Relaxed surfaces of Ba2V2O5 (P4/mmm)

Miller indices refer to the conventional cell with roughly a = 4.0 Å, c = 8.4 Å. A slab's termination, or an adsorbate's site, needn't be the most stable one. Unless it was free, the lattice is the bulk crystal's, which may come from another functional.

A (102) slab (12 Ba, 30 O and 12 V atoms), relaxed in RPBE:
54
Lattice="7.9378 0 0 0 11.4784 0 0 0 24.4006" pbc="T T F"
O 1.984 10.336 8.165
O 5.953 1.696 8.302
O 3.982 5.994 9.213
O 7.925 5.994 9.213
Ba 0.001 2.991 9.288
Ba 3.968 2.991 9.288
O 3.978 0.211 9.428
O 7.928 0.211 9.428
V 5.953 0.322 9.391
Ba 0.011 8.934 9.395
Ba 3.957 8.934 9.395
V 1.984 11.473 9.487
V 1.984 5.908 9.563
V 5.953 5.984 9.587
O 1.984 1.716 10.544
O 5.953 4.357 10.546
O 1.984 7.503 10.628
O 1.984 4.497 10.684
O 5.953 7.489 10.673
O 5.953 10.326 10.758
O 1.984 10.304 10.916
V 1.984 3.059 12.143
O 3.989 3.11 12.127
O 7.917 3.11 12.127
Ba 0 0.249 12.205
Ba 3.969 0.249 12.205
V 5.953 3.162 12.201
Ba 0 5.987 12.206
Ba 3.969 5.987 12.206
V 1.984 8.812 12.21
O 0.021 8.865 12.285
O 3.948 8.865 12.285
V 5.953 8.916 12.269
O 5.953 1.67 13.495
O 1.984 1.649 13.654
O 1.984 4.486 13.738
O 5.953 7.477 13.727
O 5.953 4.471 13.786
O 1.984 7.62 13.868
O 5.953 10.258 13.87
V 1.984 5.99 14.825
V 5.953 6.068 14.849
V 5.953 0.5 14.924
V 1.984 0.175 15.02
O 0.012 0.286 14.983
O 3.957 0.286 14.983
Ba 3.981 3.04 15.018
Ba 7.926 3.04 15.018
Ba -0.001 8.984 15.125
Ba 3.97 8.984 15.125
O 0.014 5.981 15.199
O 3.955 5.981 15.199
O 1.984 10.28 16.111
O 5.953 1.635 16.247

A (102) slab with N added as an adsorbate (12 Ba, 1 N, 30 O and 12 V atoms, net moment 2.7 μB), relaxed in RPBE with the first 33 atoms held:
55
Lattice="7.9378 0 0 0 11.4784 0 0 0 24.4006" pbc="T T F"
O 1.984 10.336 6.915
O 5.953 1.696 7.052
Ba 0.001 2.991 8.038
Ba 3.968 2.991 8.038
O 3.982 5.994 7.963
O 7.925 5.994 7.963
V 5.953 0.322 8.141
Ba 0.011 8.934 8.145
Ba 3.957 8.934 8.145
O 3.978 0.211 8.178
O 7.928 0.211 8.178
V 1.984 11.473 8.237
V 1.984 5.908 8.313
V 5.953 5.984 8.337
O 1.984 1.716 9.294
O 5.953 4.357 9.296
O 1.984 4.497 9.434
O 1.984 7.503 9.378
O 5.953 7.489 9.423
O 5.953 10.326 9.508
O 1.984 10.304 9.666
V 1.984 3.059 10.893
O 3.989 3.11 10.877
O 7.917 3.11 10.877
Ba 0 0.249 10.955
Ba 3.969 0.249 10.955
V 5.953 3.162 10.951
Ba 0 5.987 10.956
Ba 3.969 5.987 10.956
V 1.984 8.812 10.96
O 0.021 8.865 11.035
O 3.948 8.865 11.035
V 5.953 8.916 11.019
O 5.968 1.685 12.281
O 1.995 1.673 12.403
O 1.98 4.536 12.413
O 5.947 7.303 12.416
O 2.016 7.454 12.548
O 5.945 10.23 12.699
O 5.863 4.583 12.981
V 1.843 5.932 13.571
O 0.126 0.253 13.719
O 3.932 0.293 13.733
V 5.81 0.469 13.667
V 1.98 0.143 13.755
Ba 7.889 2.95 13.854
V 6.257 6.207 13.851
Ba 3.918 3.134 13.953
Ba 3.968 8.774 14.014
Ba 7.884 9.052 14.042
O 0.118 5.868 14.232
N 3.041 5.792 14.672
O 2.036 10.239 14.834
O 5.976 1.524 15.035
O 5.796 7.175 15.166

A (102) slab with N added as an adsorbate (12 Ba, 1 N, 30 O and 12 V atoms, net moment 2.7 μB), relaxed in RPBE with the first 33 atoms held:
55
Lattice="7.9378 0 0 0 11.4784 0 0 0 24.4006" pbc="T T F"
O 1.984 10.336 6.915
O 5.953 1.696 7.052
Ba 0.001 2.991 8.038
Ba 3.968 2.991 8.038
O 3.982 5.994 7.963
O 7.925 5.994 7.963
V 5.953 0.322 8.141
Ba 0.011 8.934 8.145
Ba 3.957 8.934 8.145
O 3.978 0.211 8.178
O 7.928 0.211 8.178
V 1.984 11.473 8.237
V 1.984 5.908 8.313
V 5.953 5.984 8.337
O 1.984 1.716 9.294
O 5.953 4.357 9.296
O 1.984 4.497 9.434
O 1.984 7.503 9.378
O 5.953 7.489 9.423
O 5.953 10.326 9.508
O 1.984 10.304 9.666
V 1.984 3.059 10.893
O 3.989 3.11 10.877
O 7.917 3.11 10.877
Ba 0 0.249 10.955
Ba 3.969 0.249 10.955
V 5.953 3.162 10.951
Ba 0 5.987 10.956
Ba 3.969 5.987 10.956
V 1.984 8.812 10.96
O 0.021 8.865 11.035
O 3.948 8.865 11.035
V 5.953 8.916 11.019
O 5.928 1.671 12.253
O 1.958 1.697 12.421
O 1.982 4.629 12.371
O 5.955 7.394 12.415
O 5.996 4.513 12.591
O 1.921 7.403 12.727
O 5.947 10.237 12.67
V 5.8 6.04 13.594
V 1.957 0.155 13.747
O 3.856 0.262 13.715
O 7.922 0.315 13.736
V 6.049 0.494 13.651
V 2.259 5.789 13.771
Ba 3.921 2.926 13.934
Ba 7.897 8.813 13.941
Ba 3.94 9.022 13.912
Ba 7.917 3.162 14.035
O 4.045 6.115 14.186
N 6.977 6.2 14.718
O 1.904 10.248 14.819
O 5.898 1.586 15.011
O 1.773 4.83 15.08

A (102) slab with O added as an adsorbate (12 Ba, 31 O and 12 V atoms, net moment 1.4 μB), relaxed in RPBE with the first 33 atoms held:
55
Lattice="7.9378 0 0 0 11.4784 0 0 0 24.4006" pbc="T T F"
O 1.984 10.336 6.915
O 5.953 1.696 7.052
Ba 0.001 2.991 8.038
Ba 3.968 2.991 8.038
O 3.982 5.994 7.963
O 7.925 5.994 7.963
V 5.953 0.322 8.141
Ba 0.011 8.934 8.145
Ba 3.957 8.934 8.145
O 3.978 0.211 8.178
O 7.928 0.211 8.178
V 1.984 11.473 8.237
V 1.984 5.908 8.313
V 5.953 5.984 8.337
O 1.984 1.716 9.294
O 5.953 4.357 9.296
O 1.984 4.497 9.434
O 1.984 7.503 9.378
O 5.953 7.489 9.423
O 5.953 10.326 9.508
O 1.984 10.304 9.666
V 1.984 3.059 10.893
O 3.989 3.11 10.877
O 7.917 3.11 10.877
Ba 0 0.249 10.955
Ba 3.969 0.249 10.955
V 5.953 3.162 10.951
Ba 0 5.987 10.956
Ba 3.969 5.987 10.956
V 1.984 8.812 10.96
O 0.021 8.865 11.035
O 3.948 8.865 11.035
V 5.953 8.916 11.019
O 5.953 1.662 12.231
O 1.984 4.594 12.342
O 1.984 1.678 12.417
O 5.953 4.467 12.507
O 5.953 7.479 12.47
O 1.984 7.456 12.639
O 5.953 10.247 12.637
V 5.953 6.016 13.511
V 5.953 0.514 13.649
V 1.984 0.16 13.746
O 0.014 0.286 13.725
O 3.955 0.286 13.725
V 1.984 5.797 13.766
Ba 0.014 8.934 13.85
Ba 3.955 8.934 13.85
Ba 0.045 3.067 13.909
Ba 3.923 3.067 13.909
O 4.145 6.002 13.952
O 7.762 6.002 13.952
O 1.984 10.262 14.827
O 5.953 1.641 14.979
O 1.984 4.752 15.11

A (102) slab (12 Ba, 30 O and 12 V atoms), relaxed in RPBE with the first 33 atoms held:
54
Lattice="7.9378 0 0 0 11.4784 0 0 0 24.4006" pbc="T T F"
O 1.984 10.336 6.915
O 5.953 1.696 7.052
Ba 0.001 2.991 8.038
Ba 3.968 2.991 8.038
O 3.982 5.994 7.963
O 7.925 5.994 7.963
V 5.953 0.322 8.141
Ba 0.011 8.934 8.145
Ba 3.957 8.934 8.145
O 3.978 0.211 8.178
O 7.928 0.211 8.178
V 1.984 11.473 8.237
V 1.984 5.908 8.313
V 5.953 5.984 8.337
O 1.984 1.716 9.294
O 5.953 4.357 9.296
O 1.984 4.497 9.434
O 1.984 7.503 9.378
O 5.953 7.489 9.423
O 5.953 10.326 9.508
O 1.984 10.304 9.666
V 1.984 3.059 10.893
O 3.989 3.11 10.877
O 7.917 3.11 10.877
Ba 0 0.249 10.955
Ba 3.969 0.249 10.955
V 5.953 3.162 10.951
Ba 0 5.987 10.956
Ba 3.969 5.987 10.956
V 1.984 8.812 10.96
O 0.021 8.865 11.035
O 3.948 8.865 11.035
V 5.953 8.916 11.019
O 5.953 1.67 12.245
O 1.984 1.65 12.405
O 1.984 4.488 12.487
O 5.953 4.474 12.533
O 5.953 7.48 12.479
O 1.984 7.619 12.615
O 5.953 10.259 12.62
V 1.984 5.992 13.574
V 5.953 6.068 13.6
O 0.011 0.287 13.735
O 3.958 0.287 13.735
V 5.953 0.502 13.674
V 1.984 0.177 13.771
Ba 3.981 3.042 13.766
Ba 7.926 3.042 13.766
Ba -0.001 8.984 13.875
Ba 3.969 8.984 13.875
O 0.014 5.981 13.952
O 3.955 5.981 13.952
O 1.984 10.281 14.86
O 5.953 1.641 14.994

A (102) slab with CO added as an adsorbate (12 Ba, 1 C, 31 O and 12 V atoms, net moment 4.6 μB), relaxed in RPBE with the first 33 atoms held:
56
Lattice="7.9378 0 0 0 11.4784 0 0 0 24.4006" pbc="T T F"
O 1.984 10.336 6.915
O 5.953 1.696 7.052
Ba 0.001 2.991 8.038
Ba 3.968 2.991 8.038
O 3.982 5.994 7.963
O 7.925 5.994 7.963
V 5.953 0.322 8.141
Ba 0.011 8.934 8.145
Ba 3.957 8.934 8.145
O 3.978 0.211 8.178
O 7.928 0.211 8.178
V 1.984 11.473 8.237
V 1.984 5.908 8.313
V 5.953 5.984 8.337
O 1.984 1.716 9.294
O 5.953 4.357 9.296
O 1.984 4.497 9.434
O 1.984 7.503 9.378
O 5.953 7.489 9.423
O 5.953 10.326 9.508
O 1.984 10.304 9.666
V 1.984 3.059 10.893
O 3.989 3.11 10.877
O 7.917 3.11 10.877
Ba 0 0.249 10.955
Ba 3.969 0.249 10.955
V 5.953 3.162 10.951
Ba 0 5.987 10.956
Ba 3.969 5.987 10.956
V 1.984 8.812 10.96
O 0.021 8.865 11.035
O 3.948 8.865 11.035
V 5.953 8.916 11.019
O 5.937 1.749 12.325
O 2 1.667 12.38
O 1.969 4.562 12.433
O 5.983 7.201 12.438
O 1.891 7.525 12.585
O 5.961 10.26 12.712
V 2.134 5.96 13.607
V 2.024 0.219 13.745
O 0.08 0.323 13.719
O 3.855 0.308 13.724
V 6.109 0.487 13.665
O 6.298 4.673 13.819
Ba 4.093 3.006 13.909
O 3.935 6.021 14.043
V 5.691 6.285 13.978
Ba 0.044 8.88 14.034
Ba 4.004 9.096 14.103
Ba 0.211 3.068 14.374
O 1.963 10.341 14.861
O 5.953 1.434 15.094
C 1.271 5.663 15.195
O 6.091 7.402 15.196
O 0.685 5.237 16.192

A (102) slab with CO added as an adsorbate (12 Ba, 1 C, 31 O and 12 V atoms, net moment 0.6 μB), relaxed in RPBE with the first 33 atoms held:
56
Lattice="7.9378 0 0 0 11.4784 0 0 0 24.4006" pbc="T T F"
O 1.984 10.336 6.915
O 5.953 1.696 7.052
Ba 0.001 2.991 8.038
Ba 3.968 2.991 8.038
O 3.982 5.994 7.963
O 7.925 5.994 7.963
V 5.953 0.322 8.141
Ba 0.011 8.934 8.145
Ba 3.957 8.934 8.145
O 3.978 0.211 8.178
O 7.928 0.211 8.178
V 1.984 11.473 8.237
V 1.984 5.908 8.313
V 5.953 5.984 8.337
O 1.984 1.716 9.294
O 5.953 4.357 9.296
O 1.984 4.497 9.434
O 1.984 7.503 9.378
O 5.953 7.489 9.423
O 5.953 10.326 9.508
O 1.984 10.304 9.666
V 1.984 3.059 10.893
O 3.989 3.11 10.877
O 7.917 3.11 10.877
Ba 0 0.249 10.955
Ba 3.969 0.249 10.955
V 5.953 3.162 10.951
Ba 0 5.987 10.956
Ba 3.969 5.987 10.956
V 1.984 8.812 10.96
O 0.021 8.865 11.035
O 3.948 8.865 11.035
V 5.953 8.916 11.019
O 5.953 1.662 12.287
O 1.984 1.651 12.393
O 5.953 7.403 12.376
O 1.984 4.466 12.45
O 5.953 4.478 12.577
O 1.984 7.583 12.575
O 5.953 10.256 12.684
V 1.984 5.961 13.51
O 0.108 0.263 13.726
O 3.861 0.263 13.726
V 5.953 0.437 13.681
V 1.984 0.108 13.77
Ba 3.985 3.032 13.772
Ba 7.922 3.032 13.772
V 5.953 6.071 13.773
O 0.16 5.942 13.928
O 3.809 5.942 13.928
Ba 4.027 8.849 13.93
Ba 7.879 8.849 13.93
O 1.984 10.179 14.787
O 5.953 1.443 15.058
C 5.953 6.864 15.527
O 5.953 7.317 16.641

A (102) slab with CO added as an adsorbate (12 Ba, 1 C, 31 O and 12 V atoms, net moment 0.7 μB), relaxed in RPBE with the first 33 atoms held:
56
Lattice="7.9378 0 0 0 11.4784 0 0 0 24.4006" pbc="T T F"
O 1.984 10.336 6.915
O 5.953 1.696 7.052
Ba 0.001 2.991 8.038
Ba 3.968 2.991 8.038
O 3.982 5.994 7.963
O 7.925 5.994 7.963
V 5.953 0.322 8.141
Ba 0.011 8.934 8.145
Ba 3.957 8.934 8.145
O 3.978 0.211 8.178
O 7.928 0.211 8.178
V 1.984 11.473 8.237
V 1.984 5.908 8.313
V 5.953 5.984 8.337
O 1.984 1.716 9.294
O 5.953 4.357 9.296
O 1.984 4.497 9.434
O 1.984 7.503 9.378
O 5.953 7.489 9.423
O 5.953 10.326 9.508
O 1.984 10.304 9.666
V 1.984 3.059 10.893
O 3.989 3.11 10.877
O 7.917 3.11 10.877
Ba 0 0.249 10.955
Ba 3.969 0.249 10.955
V 5.953 3.162 10.951
Ba 0 5.987 10.956
Ba 3.969 5.987 10.956
V 1.984 8.812 10.96
O 0.021 8.865 11.035
O 3.948 8.865 11.035
V 5.953 8.916 11.019
O 5.933 1.664 12.284
O 1.958 1.661 12.41
O 1.984 4.532 12.406
O 5.994 7.362 12.44
O 1.952 7.478 12.555
O 5.982 4.516 12.697
O 5.943 10.246 12.706
V 2.076 5.926 13.609
O 3.802 0.241 13.723
O 0.048 0.286 13.744
V 6.052 0.448 13.677
V 1.972 0.121 13.766
Ba 3.968 2.949 13.802
V 5.672 6.062 13.788
Ba 7.929 3.097 13.889
Ba 3.979 8.945 13.948
Ba 7.862 8.794 13.969
O 3.833 5.929 14.128
O 0.766 5.763 14.665
O 1.918 10.185 14.788
O 5.893 1.477 15.043
C 6.141 6.754 15.514
O 6.44 7.153 16.607

A (102) slab with O added as an adsorbate (12 Ba, 31 O and 12 V atoms, net moment 2.1 μB), relaxed in RPBE with the first 33 atoms held:
55
Lattice="7.9378 0 0 0 11.4784 0 0 0 24.4006" pbc="T T F"
O 1.984 10.336 6.915
O 5.953 1.696 7.052
Ba 0.001 2.991 8.038
Ba 3.968 2.991 8.038
O 3.982 5.994 7.963
O 7.925 5.994 7.963
V 5.953 0.322 8.141
Ba 0.011 8.934 8.145
Ba 3.957 8.934 8.145
O 3.978 0.211 8.178
O 7.928 0.211 8.178
V 1.984 11.473 8.237
V 1.984 5.908 8.313
V 5.953 5.984 8.337
O 1.984 1.716 9.294
O 5.953 4.357 9.296
O 1.984 4.497 9.434
O 1.984 7.503 9.378
O 5.953 7.489 9.423
O 5.953 10.326 9.508
O 1.984 10.304 9.666
V 1.984 3.059 10.893
O 3.989 3.11 10.877
O 7.917 3.11 10.877
Ba 0 0.249 10.955
Ba 3.969 0.249 10.955
V 5.953 3.162 10.951
Ba 0 5.987 10.956
Ba 3.969 5.987 10.956
V 1.984 8.812 10.96
O 0.021 8.865 11.035
O 3.948 8.865 11.035
V 5.953 8.916 11.019
O 5.94 1.706 12.276
O 1.979 1.67 12.414
O 1.981 4.568 12.398
O 5.974 7.335 12.391
O 1.872 7.441 12.641
O 5.945 10.244 12.655
O 6.178 4.615 13.021
V 2.005 0.176 13.749
O 3.913 0.284 13.721
O 7.936 0.285 13.741
V 6.038 0.502 13.669
V 2.115 5.903 13.665
Ba 4.018 2.999 13.829
V 5.717 6.219 13.809
Ba 0.074 3.055 14.026
Ba 7.896 8.948 13.978
Ba 3.993 9.053 13.972
O 3.915 5.958 14.052
O 1.962 10.276 14.84
O 1.126 5.422 14.934
O 5.932 1.593 15.025
O 6.312 7.105 15.128

A (102) slab (12 Ba, 30 O and 12 V atoms, net moment 0.2 μB), relaxed in RPBE with the first 33 atoms held:
54
Lattice="7.9378 0 0 0 11.4784 0 0 0 24.4006" pbc="T T F"
O 1.984 10.336 6.915
O 5.953 1.696 7.052
Ba 0.001 2.991 8.038
Ba 3.968 2.991 8.038
O 3.982 5.994 7.963
O 7.925 5.994 7.963
V 5.953 0.322 8.141
Ba 0.011 8.934 8.145
Ba 3.957 8.934 8.145
O 3.978 0.211 8.178
O 7.928 0.211 8.178
V 1.984 11.473 8.237
V 1.984 5.908 8.313
V 5.953 5.984 8.337
O 1.984 1.716 9.294
O 5.953 4.357 9.296
O 1.984 4.497 9.434
O 1.984 7.503 9.378
O 5.953 7.489 9.423
O 5.953 10.326 9.508
O 1.984 10.304 9.666
V 1.984 3.059 10.893
O 3.989 3.11 10.877
O 7.917 3.11 10.877
Ba 0 0.249 10.955
Ba 3.969 0.249 10.955
V 5.953 3.162 10.951
Ba 0 5.987 10.956
Ba 3.969 5.987 10.956
V 1.984 8.812 10.96
O 0.021 8.865 11.035
O 3.948 8.865 11.035
V 5.953 8.916 11.019
O 5.943 1.664 12.252
O 1.956 1.664 12.424
O 2.005 4.569 12.452
O 6.013 7.403 12.542
O 5.971 4.492 12.637
O 2.005 7.499 12.594
O 5.955 10.241 12.644
O 3.904 0.263 13.722
V 6.029 0.492 13.674
V 2.058 5.971 13.681
V 5.578 6.041 13.666
V 1.973 0.165 13.77
O 7.919 0.28 13.751
Ba 3.956 2.947 13.792
Ba 7.924 3.092 13.847
Ba 7.934 8.914 13.899
Ba 3.953 9.069 13.889
O 3.831 5.878 14.32
O 0.628 5.874 14.618
O 1.935 10.271 14.869
O 5.924 1.625 15

A (102) slab with H added as an adsorbate (12 Ba, 1 H, 30 O and 12 V atoms, net moment 0.4 μB), relaxed in RPBE with the first 33 atoms held:
55
Lattice="7.9378 0 0 0 11.4784 0 0 0 24.4006" pbc="T T F"
O 1.984 10.336 6.915
O 5.953 1.696 7.052
Ba 0.001 2.991 8.038
Ba 3.968 2.991 8.038
O 3.982 5.994 7.963
O 7.925 5.994 7.963
V 5.953 0.322 8.141
Ba 0.011 8.934 8.145
Ba 3.957 8.934 8.145
O 3.978 0.211 8.178
O 7.928 0.211 8.178
V 1.984 11.473 8.237
V 1.984 5.908 8.313
V 5.953 5.984 8.337
O 1.984 1.716 9.294
O 5.953 4.357 9.296
O 1.984 4.497 9.434
O 1.984 7.503 9.378
O 5.953 7.489 9.423
O 5.953 10.326 9.508
O 1.984 10.304 9.666
V 1.984 3.059 10.893
O 3.989 3.11 10.877
O 7.917 3.11 10.877
Ba 0 0.249 10.955
Ba 3.969 0.249 10.955
V 5.953 3.162 10.951
Ba 0 5.987 10.956
Ba 3.969 5.987 10.956
V 1.984 8.812 10.96
O 0.021 8.865 11.035
O 3.948 8.865 11.035
V 5.953 8.916 11.019
O 5.953 1.655 12.273
O 5.953 7.368 12.34
O 1.984 1.66 12.394
O 1.984 4.483 12.476
O 5.953 4.484 12.511
O 1.984 7.576 12.593
O 5.953 10.249 12.684
V 1.984 5.963 13.57
O 0.108 0.274 13.729
O 3.861 0.274 13.729
V 5.953 0.446 13.682
Ba 3.994 3.056 13.731
Ba 7.913 3.056 13.731
V 1.984 0.132 13.783
V 5.953 6.142 13.767
Ba 4.008 8.874 13.93
Ba 7.898 8.874 13.93
O 0.109 5.943 14.011
O 3.86 5.943 14.011
O 1.984 10.216 14.824
O 5.953 1.476 15.047
H 5.953 7.427 15.069

A (102) slab with H added as an adsorbate (12 Ba, 1 H, 30 O and 12 V atoms, net moment 0.8 μB), relaxed in RPBE with the first 33 atoms held:
55
Lattice="7.9378 0 0 0 11.4784 0 0 0 24.4006" pbc="T T F"
O 1.984 10.336 6.915
O 5.953 1.696 7.052
Ba 0.001 2.991 8.038
Ba 3.968 2.991 8.038
O 3.982 5.994 7.963
O 7.925 5.994 7.963
V 5.953 0.322 8.141
Ba 0.011 8.934 8.145
Ba 3.957 8.934 8.145
O 3.978 0.211 8.178
O 7.928 0.211 8.178
V 1.984 11.473 8.237
V 1.984 5.908 8.313
V 5.953 5.984 8.337
O 1.984 1.716 9.294
O 5.953 4.357 9.296
O 1.984 4.497 9.434
O 1.984 7.503 9.378
O 5.953 7.489 9.423
O 5.953 10.326 9.508
O 1.984 10.304 9.666
V 1.984 3.059 10.893
O 3.989 3.11 10.877
O 7.917 3.11 10.877
Ba 0 0.249 10.955
Ba 3.969 0.249 10.955
V 5.953 3.162 10.951
Ba 0 5.987 10.956
Ba 3.969 5.987 10.956
V 1.984 8.812 10.96
O 0.021 8.865 11.035
O 3.948 8.865 11.035
V 5.953 8.916 11.019
O 5.953 1.645 12.261
O 1.984 4.531 12.339
O 1.984 1.651 12.382
O 5.953 4.453 12.535
O 5.953 7.474 12.502
O 1.984 7.556 12.538
O 5.953 10.251 12.698
V 5.953 6.045 13.587
O 0.115 0.268 13.72
O 3.854 0.268 13.72
V 5.953 0.454 13.67
V 1.984 5.8 13.735
V 1.984 0.129 13.766
Ba 0.043 3.076 13.807
Ba 3.926 3.076 13.807
O 4.007 5.971 13.939
O 7.899 5.971 13.939
Ba 0.032 8.873 13.857
Ba 3.937 8.873 13.857
O 1.984 10.225 14.837
H 1.985 4.502 15.003
O 5.953 1.435 15.058

A (102) slab with OH added as an adsorbate (12 Ba, 1 H, 31 O and 12 V atoms, net moment 0.4 μB), relaxed in RPBE with the first 33 atoms held:
56
Lattice="7.9378 0 0 0 11.4784 0 0 0 24.4006" pbc="T T F"
O 1.984 10.336 6.915
O 5.953 1.696 7.052
Ba 0.001 2.991 8.038
Ba 3.968 2.991 8.038
O 3.982 5.994 7.963
O 7.925 5.994 7.963
V 5.953 0.322 8.141
Ba 0.011 8.934 8.145
Ba 3.957 8.934 8.145
O 3.978 0.211 8.178
O 7.928 0.211 8.178
V 1.984 11.473 8.237
V 1.984 5.908 8.313
V 5.953 5.984 8.337
O 1.984 1.716 9.294
O 5.953 4.357 9.296
O 1.984 4.497 9.434
O 1.984 7.503 9.378
O 5.953 7.489 9.423
O 5.953 10.326 9.508
O 1.984 10.304 9.666
V 1.984 3.059 10.893
O 3.989 3.11 10.877
O 7.917 3.11 10.877
Ba 0 0.249 10.955
Ba 3.969 0.249 10.955
V 5.953 3.162 10.951
Ba 0 5.987 10.956
Ba 3.969 5.987 10.956
V 1.984 8.812 10.96
O 0.021 8.865 11.035
O 3.948 8.865 11.035
V 5.953 8.916 11.019
O 5.953 1.664 12.278
O 1.984 1.662 12.393
O 5.953 7.385 12.377
O 1.984 4.487 12.458
O 5.953 4.499 12.517
O 1.985 7.558 12.586
O 5.953 10.267 12.672
V 1.984 5.958 13.566
O 0.105 0.283 13.729
O 3.862 0.282 13.729
V 5.954 0.452 13.683
Ba 3.989 3.055 13.724
Ba 7.918 3.055 13.724
V 1.984 0.146 13.786
V 5.954 6.107 13.776
Ba 7.898 8.893 13.944
O 0.138 5.908 14.041
O 3.83 5.908 14.039
Ba 4.01 8.893 13.951
O 1.984 10.239 14.839
O 5.952 1.484 15.05
O 5.952 7.603 15.293
H 5.988 7.247 16.192

A (102) slab with OH added as an adsorbate (12 Ba, 1 H, 31 O and 12 V atoms, net moment 0.7 μB), relaxed in RPBE with the first 33 atoms held:
56
Lattice="7.9378 0 0 0 11.4784 0 0 0 24.4006" pbc="T T F"
O 1.984 10.336 6.915
O 5.953 1.696 7.052
Ba 0.001 2.991 8.038
Ba 3.968 2.991 8.038
O 3.982 5.994 7.963
O 7.925 5.994 7.963
V 5.953 0.322 8.141
Ba 0.011 8.934 8.145
Ba 3.957 8.934 8.145
O 3.978 0.211 8.178
O 7.928 0.211 8.178
V 1.984 11.473 8.237
V 1.984 5.908 8.313
V 5.953 5.984 8.337
O 1.984 1.716 9.294
O 5.953 4.357 9.296
O 1.984 4.497 9.434
O 1.984 7.503 9.378
O 5.953 7.489 9.423
O 5.953 10.326 9.508
O 1.984 10.304 9.666
V 1.984 3.059 10.893
O 3.989 3.11 10.877
O 7.917 3.11 10.877
Ba 0 0.249 10.955
Ba 3.969 0.249 10.955
V 5.953 3.162 10.951
Ba 0 5.987 10.956
Ba 3.969 5.987 10.956
V 1.984 8.812 10.96
O 0.021 8.865 11.035
O 3.948 8.865 11.035
V 5.953 8.916 11.019
O 5.958 1.671 12.256
O 2.001 1.653 12.404
O 2.045 4.586 12.419
O 5.953 7.388 12.45
O 5.959 4.552 12.617
O 1.981 7.464 12.609
O 5.943 10.235 12.64
V 1.99 0.143 13.739
O 0.067 0.261 13.707
O 3.971 0.281 13.733
V 5.877 0.486 13.659
V 1.644 5.883 13.742
V 6.058 6.054 13.686
Ba 0.028 2.946 13.891
Ba 3.935 3.075 13.912
Ba 3.959 8.876 13.88
Ba 0.004 9.031 13.859
O 7.797 6.183 14.279
O 4.71 6.193 14.711
O 2.027 10.25 14.833
O 5.978 1.562 15.02
O 1.964 4.401 15.18
H 2 4.739 16.087

A (102) slab with H added as an adsorbate (12 Ba, 1 H, 30 O and 12 V atoms, net moment 0.7 μB), relaxed in RPBE with the first 33 atoms held:
55
Lattice="7.9378 0 0 0 11.4784 0 0 0 24.4006" pbc="T T F"
O 1.984 10.336 6.915
O 5.953 1.696 7.052
Ba 0.001 2.991 8.038
Ba 3.968 2.991 8.038
O 3.982 5.994 7.963
O 7.925 5.994 7.963
V 5.953 0.322 8.141
Ba 0.011 8.934 8.145
Ba 3.957 8.934 8.145
O 3.978 0.211 8.178
O 7.928 0.211 8.178
V 1.984 11.473 8.237
V 1.984 5.908 8.313
V 5.953 5.984 8.337
O 1.984 1.716 9.294
O 5.953 4.357 9.296
O 1.984 4.497 9.434
O 1.984 7.503 9.378
O 5.953 7.489 9.423
O 5.953 10.326 9.508
O 1.984 10.304 9.666
V 1.984 3.059 10.893
O 3.989 3.11 10.877
O 7.917 3.11 10.877
Ba 0 0.249 10.955
Ba 3.969 0.249 10.955
V 5.953 3.162 10.951
Ba 0 5.987 10.956
Ba 3.969 5.987 10.956
V 1.984 8.812 10.96
O 0.021 8.865 11.035
O 3.948 8.865 11.035
V 5.953 8.916 11.019
O 5.96 1.669 12.251
O 1.999 1.661 12.413
O 2.042 4.57 12.398
O 5.959 7.386 12.46
O 5.938 4.529 12.589
O 1.996 7.46 12.625
O 5.945 10.236 12.648
V 1.978 0.151 13.746
O 0.069 0.264 13.717
O 3.973 0.291 13.737
V 5.864 0.498 13.661
V 1.666 5.852 13.716
V 6.048 6.024 13.667
Ba 0.013 2.969 13.885
Ba 3.917 3.1 13.921
Ba 3.966 8.874 13.89
Ba 0.003 9.023 13.868
O 7.792 6.05 14.24
O 4.684 6.141 14.678
O 2.03 10.245 14.825
O 5.973 1.598 15.006
H 1.954 4.581 15.006

A (102) slab with H added as an adsorbate (12 Ba, 1 H, 30 O and 12 V atoms, net moment 0.3 μB), relaxed in RPBE with the first 33 atoms held:
55
Lattice="7.9378 0 0 0 11.4784 0 0 0 24.4006" pbc="T T F"
O 1.984 10.336 6.915
O 5.953 1.696 7.052
Ba 0.001 2.991 8.038
Ba 3.968 2.991 8.038
O 3.982 5.994 7.963
O 7.925 5.994 7.963
V 5.953 0.322 8.141
Ba 0.011 8.934 8.145
Ba 3.957 8.934 8.145
O 3.978 0.211 8.178
O 7.928 0.211 8.178
V 1.984 11.473 8.237
V 1.984 5.908 8.313
V 5.953 5.984 8.337
O 1.984 1.716 9.294
O 5.953 4.357 9.296
O 1.984 4.497 9.434
O 1.984 7.503 9.378
O 5.953 7.489 9.423
O 5.953 10.326 9.508
O 1.984 10.304 9.666
V 1.984 3.059 10.893
O 3.989 3.11 10.877
O 7.917 3.11 10.877
Ba 0 0.249 10.955
Ba 3.969 0.249 10.955
V 5.953 3.162 10.951
Ba 0 5.987 10.956
Ba 3.969 5.987 10.956
V 1.984 8.812 10.96
O 0.021 8.865 11.035
O 3.948 8.865 11.035
V 5.953 8.916 11.019
O 1.998 1.725 12.339
O 5.956 1.687 12.27
O 5.967 4.568 12.508
O 5.983 7.412 12.516
O 2.026 4.576 12.56
O 2.022 7.549 12.609
O 5.935 10.25 12.623
V 1.615 6.052 13.632
O 0.038 0.24 13.716
O 3.988 0.275 13.749
V 5.876 0.499 13.674
V 6.029 6.008 13.68
Ba 0.024 2.933 13.834
Ba 3.932 3.074 13.875
Ba 3.984 8.928 13.903
Ba 7.915 9.091 13.877
V 1.992 0.256 13.972
O 7.806 5.935 14.301
O 4.591 6.009 14.609
O 2.018 10.241 14.873
O 5.977 1.581 15.018
H 2.012 1.675 15.029
